Relaxed surfaces of TiNbRe2 (Fm-3m)

Miller indices refer to the conventional cell with roughly a = 6.3 Å. A slab's termination, or an adsorbate's site, needn't be the most stable one. Unless it was free, the lattice is the bulk crystal's, which may come from another functional.

A (110) slab (4 Nb, 8 Re and 4 Ti atoms), relaxed in RPBE:
16
Lattice="4.4924 0 0 0 6.3533 0 0 0 21.5186" pbc="T T F"
Ti 0 0 7.416
Nb 0 3.177 7.423
Re 2.246 1.588 7.494
Re 2.246 4.766 7.494
Nb 2.246 0 9.631
Re 0 1.592 9.634
Ti 2.246 3.177 9.627
Re 0 4.761 9.634
Ti 0 0 11.892
Re 2.246 1.585 11.885
Nb 0 3.177 11.887
Re 2.246 4.769 11.885
Re 0 1.589 14.025
Re 0 4.764 14.025
Nb 2.246 0 14.096
Ti 2.246 3.177 14.103

A (110) slab with H added as an adsorbate (1 H, 8 Nb, 16 Re and 8 Ti atoms), relaxed in RPBE with the first 16 atoms held:
33
Lattice="4.4924 6.3533 0 -4.4924 6.3533 0 0 0 21.5186" pbc="T T F"
Ti 0 0 6.166
Nb 0 3.177 6.173
Re -2.246 4.766 6.244
Re 2.246 4.766 6.244
Ti 0 6.353 6.166
Re -2.246 7.941 6.244
Re 2.246 7.941 6.244
Nb 0 9.53 6.173
Re 0 1.592 8.384
Ti -2.246 3.177 8.377
Ti 2.246 3.177 8.377
Re 0 4.761 8.384
Nb -2.246 6.353 8.381
Nb 2.246 6.353 8.381
Re 0 7.945 8.384
Re 0 11.115 8.384
Nb 0.004 3.175 10.637
Re -2.246 4.771 10.64
Re 2.246 4.768 10.636
Ti 4.488 6.35 10.645
Ti 0.006 6.355 10.642
Re -2.237 7.939 10.631
Re 2.252 7.935 10.633
Nb -0.002 9.534 10.636
Re -0.014 1.59 12.77
Re 0.032 4.775 12.767
Re -0.006 7.938 12.771
Re 0 11.112 12.785
Ti -2.23 3.179 12.866
Nb -2.221 6.36 12.857
Nb 2.265 6.356 12.851
Ti -2.229 9.522 12.852
H -3.1 4.736 13.961

A (110) slab with H added as an adsorbate (1 H, 8 Nb, 16 Re and 8 Ti atoms), relaxed in RPBE with the first 16 atoms held:
33
Lattice="4.4924 6.3533 0 -4.4924 6.3533 0 0 0 21.5186" pbc="T T F"
Ti 0 0 6.166
Nb 0 3.177 6.173
Re -2.246 4.766 6.244
Re 2.246 4.766 6.244
Ti 0 6.353 6.166
Re -2.246 7.941 6.244
Re 2.246 7.941 6.244
Nb 0 9.53 6.173
Re 0 1.592 8.384
Ti -2.246 3.177 8.377
Ti 2.246 3.177 8.377
Re 0 4.761 8.384
Nb -2.246 6.353 8.381
Nb 2.246 6.353 8.381
Re 0 7.945 8.384
Re 0 11.115 8.384
Nb 0.001 3.177 10.639
Re -2.246 4.767 10.635
Re 2.244 4.77 10.637
Ti 0 6.357 10.63
Re -2.248 7.936 10.637
Re 2.247 7.939 10.635
Nb -0.002 9.53 10.632
Ti 0 12.703 10.63
Re -0.006 1.589 12.798
Re -0.006 4.765 12.798
Re 0.002 7.91 12.763
Re 0.002 11.15 12.763
Nb -2.25 6.353 12.856
Nb 2.243 6.354 12.856
Ti -2.204 9.53 12.851
Ti 2.203 9.53 12.858
H -0.406 3.177 13.81

A (110) slab with OH added as an adsorbate (1 H, 8 Nb, 1 O, 16 Re and 8 Ti atoms), relaxed in RPBE with the first 16 atoms held:
34
Lattice="4.4924 6.3533 0 -4.4924 6.3533 0 0 0 21.5186" pbc="T T F"
Ti 0 0 6.166
Nb 0 3.177 6.173
Re -2.246 4.766 6.244
Re 2.246 4.766 6.244
Ti 0 6.353 6.166
Re -2.246 7.941 6.244
Re 2.246 7.941 6.244
Nb 0 9.53 6.173
Re 0 1.592 8.384
Ti -2.246 3.177 8.377
Ti 2.246 3.177 8.377
Re 0 4.761 8.384
Nb -2.246 6.353 8.381
Nb 2.246 6.353 8.381
Re 0 7.945 8.384
Re 0 11.115 8.384
Nb 0 3.174 10.634
Re 2.243 4.767 10.625
Ti 0.005 6.357 10.641
Re -2.24 7.942 10.624
Re 2.253 7.937 10.627
Nb 0.002 9.533 10.641
Re -2.247 4.775 10.657
Ti 4.487 6.351 10.65
Re -0.026 1.611 12.769
Re 0.081 4.774 12.756
Re -0.015 7.914 12.765
Ti -2.222 9.523 12.843
Re -0.077 11.104 12.78
Ti -2.224 3.172 12.897
Nb -2.217 6.386 12.871
Nb 2.279 6.353 12.855
O -2.918 4.704 14.23
H -3.124 4.681 15.178

A (110) slab with OH added as an adsorbate (1 H, 8 Nb, 1 O, 16 Re and 8 Ti atoms), relaxed in RPBE with the first 16 atoms held:
34
Lattice="4.4924 6.3533 0 -4.4924 6.3533 0 0 0 21.5186" pbc="T T F"
Ti 0 0 6.166
Nb 0 3.177 6.173
Re -2.246 4.766 6.244
Re 2.246 4.766 6.244
Ti 0 6.353 6.166
Re -2.246 7.941 6.244
Re 2.246 7.941 6.244
Nb 0 9.53 6.173
Re 0 1.592 8.384
Ti -2.246 3.177 8.377
Ti 2.246 3.177 8.377
Re 0 4.761 8.384
Nb -2.246 6.353 8.381
Nb 2.246 6.353 8.381
Re 0 7.945 8.384
Re 0 11.115 8.384
Nb 0.003 3.179 10.636
Re -2.246 4.767 10.64
Ti -4.49 6.351 10.647
Ti -0.002 6.351 10.647
Re -2.246 7.925 10.621
Re 2.246 7.953 10.613
Nb -0.003 9.532 10.636
Re 2.246 4.774 10.653
Re 0.006 1.586 12.763
Ti -2.246 3.182 12.845
Re -0.059 4.759 12.779
Re -0.006 7.939 12.763
Re 0.059 11.112 12.779
Nb -2.246 6.337 12.856
Nb 2.246 6.432 12.854
Ti -2.246 9.488 12.87
O 2.246 4.698 14.245
H 2.246 4.67 15.216
